Relaxed structures from a DFT study of these cases:
- an O vacancy with added 2 H near the interface of SiO2 on the polar faces of 4H-SiC
- an O vacancy near the interface of SiO2 on the polar faces of 4H-SiC

They can include metastable forms and reference structures, such as a clean host or a free molecule. Learned potentials proposed many of the starting structures, and made any amorphous part.

A periodic cell (C91H10O62Si120, charge -2), relaxed in r2SCAN:
283
Lattice="11.0972 0 0 -0.4268 11.089 0 -0.8096 0.6209 25.9901" pbc="T T T"
C 4.057 4.634 0.487
C 4.93 1.638 0.63
C 3.172 7.634 0.623
C 10.852 0.11 0.748
C 7.962 1.048 0.727
C 1.892 2.385 0.748
C 0.974 5.304 0.723
C 6.161 6.86 0.685
C 8.282 9.022 0.694
C 10.016 3.056 0.766
C 7.033 3.892 0.762
C 9.18 6.064 0.818
C 0.186 8.288 0.797
C 5.306 9.816 0.777
C 2.316 10.565 0.753
Si 3.632 2.899 1.233
Si 2.764 5.856 1.168
Si 6.59 2.18 1.339
Si 5.733 5.125 1.289
Si 4.884 8.083 1.334
Si 1.896 8.822 1.34
Si 7.039 10.319 1.271
Si 1.458 0.668 1.378
Si 0.609 3.573 1.379
Si 8.738 4.314 1.38
Si -0.226 6.586 1.435
Si 7.854 7.319 1.353
Si 9.986 9.498 1.374
Si 4.035 11.047 1.353
Si 9.644 1.365 1.487
C 2.762 5.834 3.116
C 6.598 2.143 3.222
C 3.624 2.891 3.16
C 5.735 5.103 3.187
C 7.882 7.31 3.231
C 4.886 8.066 3.211
C 1.914 8.795 3.224
C 7.044 10.299 3.184
C 4.044 11.031 3.231
C 1.477 0.658 3.254
C 9.608 1.383 3.319
C 0.625 3.602 3.252
C 8.743 4.344 3.252
C -0.215 6.567 3.282
C 10.008 9.517 3.254
Si 5.317 3.375 3.828
Si 2.344 4.116 3.817
Si 7.444 5.581 3.847
Si 4.457 6.332 3.811
Si 1.507 7.056 3.847
Si 6.597 8.562 3.829
Si 6.184 0.415 3.853
Si 3.191 1.167 3.851
Si 0.218 1.885 3.903
Si 8.303 2.615 3.883
Si 10.456 4.832 3.883
Si 9.59 7.794 3.879
Si 3.619 9.297 3.859
Si 0.631 10.016 3.872
Si 8.731 10.746 3.887
C 6.183 0.392 5.747
C 5.325 3.353 5.736
C 2.358 4.097 5.73
C 7.455 5.568 5.737
C 4.466 6.315 5.722
C 1.507 7.047 5.741
C 6.604 8.537 5.731
C 3.199 1.144 5.756
C 0.215 1.87 5.785
C 8.31 2.606 5.763
C 10.455 4.823 5.763
C 9.598 7.781 5.762
C 3.622 9.275 5.752
C 0.638 10.003 5.767
C 8.738 10.729 5.77
Si 1.499 0.644 6.399
Si 9.594 1.371 6.379
Si 6.601 2.113 6.373
Si 3.627 2.866 6.382
Si 0.656 3.604 6.376
Si 8.74 4.335 6.364
Si 5.745 5.085 6.356
Si 2.776 5.818 6.377
Si -0.199 6.552 6.366
Si 7.879 7.299 6.354
Si 4.9 8.041 6.366
Si 1.926 8.773 6.383
Si 10.028 9.507 6.387
Si 7.029 10.254 6.388
Si 4.053 10.998 6.384
C 8.752 4.34 8.247
C 5.751 5.095 8.245
C -0.188 6.566 8.246
C 7.887 7.309 8.232
C 1.507 0.653 8.293
C 9.602 1.376 8.254
C 6.602 2.112 8.262
C 3.638 2.871 8.289
C 0.667 3.611 8.258
C 2.785 5.825 8.281
C 4.911 8.047 8.266
C 1.935 8.781 8.28
C 10.041 9.52 8.271
C 7.039 10.26 8.283
C 4.059 11.006 8.286
Si 10.062 3.094 8.849
Si 7.017 3.843 8.844
Si 9.188 6.094 8.829
Si 7.899 0.905 8.906
Si 4.906 1.635 8.945
Si 1.936 2.386 8.923
Si 4.061 4.594 8.921
Si 1.078 5.331 8.907
Si 6.189 6.815 8.889
Si 3.215 7.55 8.916
Si 0.228 8.288 8.898
Si 8.33 9.024 8.883
Si 5.331 9.768 8.916
Si 2.361 10.509 8.922
Si -0.636 11.249 8.902
C 10.079 3.091 10.711
C 7.019 3.843 10.701
C 9.196 6.102 10.682
C 7.911 0.915 10.817
C 1.943 2.401 10.833
C 4.07 4.601 10.832
C 1.084 5.333 10.822
C 6.2 6.819 10.794
C 3.226 7.559 10.828
C 0.237 8.285 10.789
C 8.346 9.022 10.764
C 5.341 9.773 10.826
C 2.369 10.517 10.822
C -0.63 11.261 10.794
C 4.914 1.639 10.879
Si 8.765 4.344 11.125
Si 1.507 0.667 11.416
Si 9.626 1.417 11.441
Si 5.803 5.079 11.41
Si -0.226 6.552 11.401
Si 7.924 7.285 11.388
Si 1.934 8.791 11.427
Si 10.054 9.525 11.384
Si 7.076 10.249 11.388
Si 6.636 2.16 11.46
Si 3.636 2.89 11.509
Si 0.631 3.607 11.456
Si 2.798 5.833 11.458
Si 4.935 8.046 11.47
Si 4.065 10.992 11.501
C 8.773 4.319 12.855
C 7.109 10.215 13.235
C 1.52 0.658 13.279
C 5.848 5.062 13.301
C -0.247 6.519 13.306
C 7.944 7.245 13.289
C 1.923 8.783 13.313
C 10.068 9.536 13.258
C 9.62 1.435 13.407
C 6.659 2.162 13.407
C 0.594 3.607 13.407
C 2.814 5.844 13.37
C 4.954 8.036 13.425
C 3.611 2.906 13.485
C 4.087 10.968 13.473
Si 7.671 5.421 13.829
Si 9.635 7.799 13.844
Si 6.314 0.362 13.922
Si 8.396 2.849 13.912
Si 10.237 4.779 13.873
Si 4.582 6.282 13.943
Si 1.453 7.058 13.903
Si 6.711 8.505 13.939
Si 0.655 10.03 13.892
Si 8.78 10.756 13.887
Si 3.197 1.137 13.991
Si 0.25 1.858 13.973
Si 5.377 3.393 13.979
Si 2.266 4.182 14.043
Si 3.6 9.202 14.058
C 8.769 4.384 15.179
H 6.258 11.26 15.319
H 1.288 7.136 15.35
O 9.569 7.947 15.485
O 0.68 10.207 15.547
O 8.778 10.525 15.527
O 2.93 1.042 15.627
O 5.494 3.63 15.627
O 4.77 6.155 15.594
O 7.022 8.577 15.583
O 0.396 1.654 15.652
O 1.978 4.489 15.661
O 3.35 8.951 15.689
H 5.194 1.173 16.03
Si 8.52 9.026 16.107
Si 1.496 0.555 16.23
H 8.757 4.432 16.267
Si 5.129 4.895 16.56
H 10.197 1.818 16.995
Si 2.353 5.15 17.095
O 2.453 6.764 17.124
Si 3.023 8.284 17.142
Si 5.904 0.998 17.264
O 7.203 1.964 17.371
O 3.81 4.538 17.439
O 5.905 10.529 17.562
O 8.781 9.024 17.682
O 1.599 0.444 17.84
O 6.165 5.25 17.751
O 9.814 1.646 17.867
O 4.423 8.308 17.94
O 1.955 9.11 18.045
O 4.766 1.469 18.307
O 1.387 4.663 18.303
Si 8.431 2.257 18.389
O 8.567 3.865 18.641
Si 5.522 9.304 18.559
O 8.798 6.578 18.739
Si 8.323 8.12 18.933
Si 1.427 10.349 18.945
O 6.721 8.308 18.988
Si 5.7 5.177 19.341
O 2.746 2.671 19.394
Si 4.319 2.377 19.545
Si 8.523 5.2 19.561
O 5.202 3.692 19.732
Si 1.673 3.826 19.669
H 4.692 6.175 19.684
O 0.018 10.086 19.681
O 8.052 1.48 19.766
O 4.986 10.026 19.886
O 0.283 3.176 20.176
O 7.052 5.392 20.208
O 2.486 10.63 20.167
O 8.973 8.702 20.281
O 4.575 1.423 20.82
O 9.6 5.028 20.75
Si 10.034 9.781 20.842
Si 3.981 10.896 20.78
O 2.279 4.752 20.876
Si 8.572 1.228 21.276
Si -0.705 3.742 21.341
O 9.223 11.101 21.312
O 9.346 2.586 21.731
O 0.986 6.784 21.783
O -0.307 9.101 22.101
O 7.265 0.924 22.192
Si 1.55 5.322 22.212
O 4.509 10.553 22.278
O 0.285 4.311 22.517
Si 0.135 7.721 22.796
Si 5.575 11.491 23.097
O 9.917 6.862 23.229
O 2.479 5.523 23.515
O 5.168 1.542 23.837
O 8.843 4.471 24.08
O 1.11 7.984 24.06
O 4.083 3.707 24.185
O 9.756 2.031 24.296
O 5.049 6 24.278
O 3.919 8.19 24.26
O 6.658 8.256 24.253
O 2.396 10.145 24.326
O 8.702 10.375 24.312
O 6.167 10.665 24.331
O -0.007 11.233 24.322
O 2.581 1.609 24.358
Si 9.574 5.897 24.48
Si 3.654 5.18 24.603
Si 4.042 2.218 24.751
Si 5.307 7.516 24.814
Si 2.436 8.591 24.779
Si 7.317 9.664 24.841
Si 1.49 11.332 24.91
Si 9.627 11.626 24.883
Si 8.796 3.13 25.038
O 7.438 2.158 25.307
O -0.101 5.695 25.273
O 8.519 6.767 25.354
H 1.003 3.019 25.644
H 6.259 4.5 25.658
H -0.643 8.862 25.693
H 4.462 10.45 25.676

A periodic cell (C91H10O62Si120), relaxed in r2SCAN:
283
Lattice="11.0972 0 0 -0.4268 11.089 0 -0.8096 0.6209 25.9901" pbc="T T T"
C 4.069 4.629 0.49
C 4.946 1.627 0.627
C 3.178 7.622 0.62
C 7.971 1.038 0.725
C 0.981 5.298 0.725
C 6.165 6.858 0.692
C 8.281 9.025 0.691
C 10.863 0.1 0.77
C 1.893 2.375 0.752
C 10.021 3.048 0.786
C 7.041 3.886 0.771
C 9.19 6.064 0.812
C 0.191 8.283 0.799
C 5.316 9.81 0.769
C 2.329 10.555 0.753
Si 3.636 2.891 1.218
Si 2.763 5.848 1.162
Si 6.605 2.17 1.338
Si 5.745 5.124 1.285
Si 7.86 7.318 1.345
Si 4.886 8.081 1.324
Si 1.903 8.813 1.337
Si 7.043 10.318 1.262
Si 1.47 0.654 1.377
Si 0.614 3.573 1.378
Si 8.744 4.314 1.387
Si -0.218 6.58 1.433
Si 9.989 9.49 1.375
Si 4.046 11.038 1.35
Si 9.643 1.358 1.49
C 2.758 5.837 3.119
C 6.601 2.145 3.227
C 3.628 2.891 3.151
C 5.734 5.105 3.187
C 7.881 7.314 3.228
C 4.885 8.067 3.209
C 1.912 8.799 3.226
C 7.041 10.306 3.184
C 4.044 11.03 3.232
C 1.477 0.661 3.256
C 9.608 1.381 3.325
C 0.626 3.603 3.257
C 8.741 4.351 3.259
C -0.215 6.565 3.285
C 10.005 9.512 3.256
Si 3.193 1.172 3.849
Si 5.316 3.38 3.834
Si 2.349 4.118 3.814
Si 7.443 5.588 3.849
Si 4.455 6.335 3.817
Si 1.504 7.065 3.846
Si 6.598 8.565 3.831
Si 6.178 0.423 3.854
Si 0.217 1.888 3.915
Si 8.304 2.626 3.884
Si 10.451 4.837 3.887
Si 9.587 7.796 3.885
Si 3.614 9.301 3.858
Si 0.625 10.019 3.875
Si 8.732 10.744 3.893
C 6.175 0.41 5.748
C 5.318 3.374 5.738
C 2.349 4.117 5.728
C 7.446 5.589 5.741
C 4.459 6.336 5.723
C 1.499 7.066 5.743
C 6.595 8.559 5.732
C 3.19 1.165 5.754
C 0.206 1.889 5.79
C 8.301 2.624 5.766
C 10.447 4.841 5.766
C 9.589 7.799 5.767
C 3.613 9.297 5.755
C 0.627 10.021 5.77
C 8.729 10.747 5.775
Si 1.487 0.661 6.4
Si 9.583 1.388 6.383
Si 6.59 2.131 6.375
Si 3.619 2.885 6.383
Si 0.645 3.621 6.378
Si 8.731 4.354 6.37
Si 5.734 5.104 6.358
Si 2.768 5.836 6.379
Si -0.212 6.571 6.369
Si 7.868 7.319 6.361
Si 4.889 8.06 6.369
Si 1.913 8.79 6.387
Si 10.015 9.524 6.396
Si 7.019 10.27 6.393
Si 4.043 11.019 6.387
C 8.732 4.351 8.247
C 5.729 5.105 8.244
C -0.21 6.575 8.246
C 7.864 7.325 8.237
C 1.483 0.663 8.29
C 9.58 1.384 8.256
C 6.584 2.121 8.259
C 3.618 2.879 8.284
C 0.647 3.622 8.257
C 2.763 5.834 8.278
C 4.89 8.057 8.265
C 1.911 8.79 8.278
C 10.015 9.528 8.28
C 7.017 10.272 8.286
C 4.039 11.014 8.285
Si 10.04 3.1 8.849
Si 6.994 3.852 8.841
Si 9.165 6.107 8.829
Si 7.876 0.912 8.916
Si 4.886 1.644 8.942
Si 1.913 2.394 8.923
Si 4.036 4.601 8.92
Si 1.055 5.341 8.911
Si 6.166 6.824 8.893
Si 3.192 7.558 8.918
Si 0.201 8.294 8.902
Si 8.301 9.037 8.903
Si 5.311 9.776 8.924
Si 2.337 10.516 8.917
Si -0.661 11.259 8.909
C 10.048 3.088 10.71
C 6.983 3.843 10.693
C 9.162 6.111 10.678
C 7.878 0.916 10.827
C 1.908 2.402 10.828
C 4.038 4.602 10.83
C 1.05 5.338 10.82
C 6.166 6.821 10.794
C 3.193 7.559 10.825
C 0.195 8.288 10.793
C 8.3 9.034 10.796
C 5.31 9.774 10.832
C 2.333 10.516 10.806
C -0.665 11.266 10.802
C 4.881 1.642 10.876
Si 8.73 4.347 11.11
Si 1.478 0.666 11.41
Si 5.77 5.085 11.405
Si -0.26 6.555 11.404
Si 7.884 7.291 11.398
Si 1.898 8.792 11.423
Si 10.015 9.534 11.403
Si 7.025 10.268 11.439
Si 9.587 1.418 11.453
Si 6.606 2.159 11.461
Si 3.599 2.893 11.507
Si 0.601 3.615 11.45
Si 2.763 5.836 11.46
Si 4.899 8.05 11.475
Si 4.027 10.989 11.495
C 8.734 4.332 12.835
C 1.484 0.666 13.266
C 5.81 5.071 13.292
C -0.293 6.529 13.309
C 7.9 7.261 13.297
C 1.877 8.79 13.296
C 10.018 9.548 13.275
C 7.034 10.258 13.316
C 9.585 1.444 13.431
C 6.619 2.177 13.395
C 0.557 3.617 13.393
C 2.776 5.85 13.367
C 4.912 8.042 13.423
C 4.024 10.97 13.428
C 3.576 2.912 13.472
Si 7.633 5.429 13.815
Si 8.355 2.871 13.892
Si 10.193 4.784 13.856
Si 4.544 6.285 13.947
Si 1.413 7.068 13.898
Si 9.59 7.811 13.875
Si 0.618 10.038 13.892
Si 8.731 10.768 13.932
Si 6.196 0.412 13.976
Si 3.166 1.138 13.98
Si 0.232 1.865 13.973
Si 5.338 3.402 13.986
Si 2.229 4.186 14.039
Si 6.659 8.515 13.967
Si 3.549 9.206 14.05
C 8.723 4.398 15.161
H 1.236 7.159 15.338
H 6.226 0.406 15.448
O 9.518 7.96 15.51
O 0.667 10.21 15.539
O 2.971 1.012 15.617
O 0.458 1.664 15.628
O 5.459 3.6 15.624
O 1.919 4.471 15.647
O 4.747 6.133 15.582
O 6.971 8.559 15.6
O 8.721 10.528 15.566
O 3.296 8.935 15.668
Si 8.455 9.026 16.148
Si 1.534 0.539 16.233
H 8.708 4.448 16.246
Si 5.096 4.873 16.559
H 10.444 1.96 16.87
Si 2.293 5.13 17.087
O 2.344 6.741 17.069
Si 2.991 8.226 17.112
O 3.764 4.548 17.42
O 7.473 1.764 17.476
O 5.894 10.339 17.58
O 6.157 5.216 17.725
O 8.679 9.019 17.726
O 10.132 1.846 17.78
O 4.435 8.094 17.818
O 1.198 11.486 17.835
O 4.863 1.518 18.003
Si 6.332 0.796 18.121
O 2.006 9.081 18.075
O 1.339 4.646 18.302
Si 8.735 2.325 18.361
O 8.685 3.945 18.511
Si 5.45 9.093 18.549
O 8.852 6.607 18.822
Si 8.281 8.111 19
Si 1.388 10.297 18.951
O 6.667 8.167 19.067
O 2.744 2.64 19.219
Si 4.313 2.314 19.321
Si 5.735 5.094 19.326
H 6.606 0.665 19.535
O 5.214 3.599 19.639
Si 1.688 3.774 19.635
Si 8.591 5.181 19.554
O -0.06 10.024 19.611
H 4.742 6.084 19.727
O 8.559 1.639 19.806
O 4.719 9.766 19.81
O 0.332 3.116 20.223
O 7.101 5.266 20.178
O 2.349 10.585 20.246
O 8.875 8.77 20.339
O 4.532 1.317 20.572
Si 3.901 10.809 20.718
O 2.336 4.684 20.843
O 9.642 4.963 20.758
Si 10.037 9.765 20.857
Si 8.743 1.268 21.351
Si -0.63 3.722 21.393
O 9.331 11.097 21.447
O 1.056 6.757 21.753
O 9.467 2.594 21.94
O 7.322 0.962 22.109
O -0.256 9.046 22.062
Si 1.634 5.299 22.174
O 4.559 10.585 22.19
O 0.368 4.32 22.541
Si 0.184 7.675 22.762
Si 5.629 11.512 23.011
O 9.964 6.824 23.211
O 2.559 5.527 23.482
O 5.202 1.54 23.782
O 1.136 7.95 24.049
O 8.846 4.468 24.108
O 4.124 3.697 24.207
O 5.099 5.987 24.303
O 3.939 8.171 24.262
O 6.679 8.254 24.273
O 2.416 10.125 24.332
O 8.734 10.367 24.339
O 6.207 10.675 24.255
O 0.015 11.224 24.334
O 2.621 1.59 24.36
O 9.794 2.031 24.366
Si 9.601 5.889 24.473
Si 3.695 5.175 24.591
Si 4.087 2.197 24.726
Si 5.329 7.511 24.815
Si 2.451 8.567 24.764
Si 7.329 9.675 24.824
Si 1.514 11.32 24.902
Si 9.654 11.615 24.901
Si 8.808 3.127 25.051
O 7.444 2.155 25.315
O -0.081 5.675 25.282
O 8.554 6.77 25.354
H 0.997 3.004 25.647
H 6.265 4.495 25.667
H -0.641 8.856 25.694
H 4.477 10.445 25.666

A periodic cell (C91H10O62Si120), relaxed in r2SCAN:
283
Lattice="11.0972 0 0 -0.4268 11.089 0 -0.8096 0.6209 25.9901" pbc="T T T"
C 4.069 4.629 0.49
C 4.946 1.626 0.627
C 3.179 7.622 0.62
C 7.972 1.038 0.725
C 0.981 5.298 0.725
C 6.165 6.857 0.692
C 8.282 9.024 0.691
C 10.863 0.1 0.77
C 1.893 2.375 0.752
C 10.021 3.048 0.786
C 7.042 3.886 0.771
C 9.191 6.064 0.812
C 0.191 8.282 0.799
C 5.317 9.81 0.769
C 2.329 10.555 0.753
Si 3.636 2.89 1.218
Si 2.763 5.848 1.162
Si 6.605 2.17 1.338
Si 5.745 5.124 1.285
Si 7.86 7.318 1.345
Si 4.887 8.081 1.324
Si 1.904 8.813 1.337
Si 7.043 10.318 1.262
Si 1.47 0.654 1.377
Si 0.615 3.573 1.378
Si 8.745 4.313 1.387
Si -0.217 6.58 1.433
Si 9.99 9.49 1.375
Si 4.046 11.038 1.35
Si 9.643 1.358 1.489
C 2.759 5.837 3.118
C 6.601 2.145 3.227
C 3.628 2.891 3.151
C 5.734 5.105 3.187
C 7.881 7.313 3.228
C 4.885 8.067 3.209
C 1.912 8.799 3.226
C 7.041 10.306 3.184
C 4.044 11.03 3.232
C 1.477 0.661 3.256
C 9.608 1.381 3.325
C 0.627 3.602 3.257
C 8.742 4.35 3.259
C -0.215 6.565 3.285
C 10.006 9.512 3.256
Si 3.193 1.172 3.849
Si 5.316 3.38 3.834
Si 2.349 4.118 3.814
Si 7.443 5.588 3.849
Si 4.455 6.335 3.817
Si 1.504 7.065 3.846
Si 6.598 8.565 3.831
Si 6.178 0.423 3.854
Si 0.217 1.888 3.915
Si 8.304 2.626 3.884
Si 10.452 4.837 3.887
Si 9.587 7.796 3.885
Si 3.614 9.301 3.858
Si 0.625 10.019 3.875
Si 8.732 10.743 3.893
C 6.176 0.41 5.748
C 5.318 3.373 5.737
C 2.349 4.117 5.728
C 7.446 5.588 5.741
C 4.459 6.336 5.723
C 1.499 7.065 5.743
C 6.595 8.558 5.731
C 3.191 1.165 5.754
C 0.206 1.889 5.79
C 8.302 2.624 5.766
C 10.448 4.841 5.766
C 9.589 7.799 5.767
C 3.613 9.297 5.755
C 0.627 10.021 5.77
C 8.729 10.747 5.775
Si 1.487 0.66 6.4
Si 9.584 1.387 6.383
Si 6.59 2.131 6.375
Si 3.619 2.885 6.383
Si 0.645 3.621 6.378
Si 8.732 4.354 6.37
Si 5.734 5.104 6.358
Si 2.768 5.836 6.379
Si -0.212 6.57 6.369
Si 7.868 7.319 6.361
Si 4.89 8.059 6.369
Si 1.913 8.79 6.387
Si 10.015 9.524 6.396
Si 7.02 10.27 6.393
Si 4.043 11.019 6.387
C 8.733 4.351 8.247
C 5.729 5.105 8.244
C -0.21 6.575 8.246
C 7.864 7.324 8.237
C 1.484 0.662 8.29
C 9.58 1.384 8.256
C 6.584 2.12 8.259
C 3.618 2.878 8.284
C 0.648 3.621 8.257
C 2.763 5.834 8.278
C 4.89 8.056 8.265
C 1.911 8.79 8.278
C 10.015 9.528 8.28
C 7.018 10.272 8.286
C 4.04 11.014 8.285
Si 10.041 3.1 8.849
Si 6.994 3.852 8.841
Si 9.165 6.107 8.829
Si 7.877 0.911 8.916
Si 4.886 1.644 8.942
Si 1.914 2.394 8.923
Si 4.037 4.601 8.92
Si 1.055 5.341 8.91
Si 6.167 6.824 8.893
Si 3.192 7.558 8.917
Si 0.201 8.294 8.902
Si 8.301 9.037 8.903
Si 5.311 9.776 8.924
Si 2.337 10.516 8.917
Si -0.66 11.258 8.908
C 10.049 3.088 10.71
C 6.983 3.842 10.693
C 9.162 6.111 10.678
C 7.878 0.915 10.827
C 1.909 2.401 10.828
C 4.038 4.601 10.83
C 1.051 5.337 10.82
C 6.166 6.821 10.794
C 3.194 7.559 10.825
C 0.196 8.288 10.793
C 8.3 9.034 10.796
C 5.311 9.774 10.832
C 2.334 10.516 10.806
C -0.665 11.266 10.802
C 4.881 1.642 10.876
Si 8.731 4.347 11.11
Si 1.478 0.666 11.41
Si 5.77 5.084 11.405
Si -0.26 6.555 11.404
Si 7.884 7.291 11.398
Si 1.899 8.792 11.423
Si 10.015 9.533 11.403
Si 7.025 10.267 11.438
Si 9.587 1.418 11.453
Si 6.606 2.158 11.461
Si 3.6 2.892 11.507
Si 0.602 3.615 11.45
Si 2.763 5.836 11.46
Si 4.9 8.05 11.475
Si 4.027 10.989 11.495
C 8.734 4.332 12.835
C 1.484 0.665 13.266
C 5.81 5.071 13.292
C -0.293 6.528 13.309
C 7.9 7.26 13.297
C 1.877 8.79 13.296
C 10.018 9.548 13.275
C 7.034 10.257 13.316
C 9.585 1.444 13.43
C 6.619 2.177 13.395
C 0.558 3.616 13.393
C 2.776 5.85 13.367
C 4.912 8.042 13.423
C 4.024 10.97 13.428
C 3.576 2.911 13.472
Si 7.633 5.428 13.815
Si 8.356 2.871 13.892
Si 10.194 4.784 13.856
Si 4.544 6.285 13.947
Si 1.414 7.068 13.898
Si 9.59 7.811 13.875
Si 0.618 10.038 13.892
Si 8.731 10.768 13.932
Si 6.197 0.412 13.976
Si 3.166 1.137 13.98
Si 0.232 1.865 13.973
Si 5.338 3.402 13.986
Si 2.23 4.185 14.039
Si 6.659 8.515 13.967
Si 3.549 9.205 14.05
C 8.723 4.398 15.161
H 1.236 7.159 15.338
H 6.227 0.406 15.448
O 9.518 7.96 15.51
O 0.667 10.21 15.539
O 2.971 1.012 15.616
O 0.458 1.663 15.628
O 5.459 3.6 15.624
O 1.919 4.47 15.647
O 4.747 6.133 15.582
O 6.971 8.558 15.6
O 8.721 10.528 15.566
O 3.296 8.935 15.668
Si 8.456 9.025 16.148
Si 1.534 0.539 16.233
H 8.709 4.448 16.247
Si 5.097 4.873 16.559
H 10.445 1.959 16.869
Si 2.293 5.13 17.087
O 2.345 6.741 17.069
Si 2.992 8.226 17.111
O 3.764 4.548 17.42
O 7.473 1.763 17.476
O 5.894 10.339 17.58
O 6.157 5.215 17.725
O 8.679 9.018 17.726
O 10.133 1.849 17.78
O 4.435 8.094 17.817
O 1.198 11.486 17.835
O 4.863 1.519 18.003
Si 6.333 0.797 18.121
O 2.007 9.081 18.075
O 1.339 4.646 18.303
Si 8.736 2.325 18.361
O 8.684 3.945 18.513
Si 5.45 9.093 18.549
O 8.852 6.607 18.822
Si 8.281 8.111 19
Si 1.389 10.297 18.951
O 6.667 8.167 19.067
O 2.743 2.64 19.219
Si 4.313 2.314 19.321
Si 5.735 5.095 19.326
H 6.606 0.666 19.535
O 5.214 3.599 19.639
Si 1.688 3.774 19.635
Si 8.59 5.182 19.555
O -0.059 10.024 19.611
H 4.741 6.084 19.727
O 8.56 1.636 19.806
O 4.719 9.766 19.81
O 0.332 3.116 20.223
O 7.1 5.267 20.179
O 2.349 10.585 20.247
O 8.875 8.77 20.339
O 4.531 1.317 20.572
Si 3.901 10.81 20.718
O 2.336 4.683 20.843
O 9.642 4.963 20.759
Si 10.038 9.765 20.857
Si 8.743 1.268 21.351
Si -0.63 3.722 21.393
O 9.332 11.096 21.448
O 1.057 6.757 21.753
O 9.467 2.594 21.94
O 7.322 0.962 22.108
O -0.255 9.045 22.062
Si 1.634 5.299 22.174
O 4.559 10.585 22.19
O 0.368 4.32 22.541
Si 0.185 7.674 22.762
Si 5.629 11.512 23.011
O 9.964 6.824 23.211
O 2.559 5.527 23.482
O 5.202 1.54 23.782
O 1.137 7.949 24.049
O 8.847 4.468 24.108
O 4.125 3.697 24.207
O 5.099 5.987 24.303
O 3.939 8.171 24.262
O 6.679 8.254 24.273
O 2.416 10.125 24.332
O 8.735 10.366 24.339
O 6.208 10.675 24.255
O 0.015 11.224 24.334
O 2.621 1.59 24.36
O 9.795 2.031 24.366
Si 9.601 5.888 24.473
Si 3.695 5.175 24.591
Si 4.087 2.197 24.726
Si 5.329 7.511 24.815
Si 2.451 8.567 24.764
Si 7.329 9.675 24.824
Si 1.514 11.32 24.902
Si 9.654 11.615 24.901
Si 8.809 3.127 25.051
O 7.444 2.155 25.315
O -0.081 5.675 25.282
O 8.554 6.77 25.354
H 0.997 3.004 25.647
H 6.266 4.495 25.666
H -0.641 8.856 25.694
H 4.477 10.444 25.666
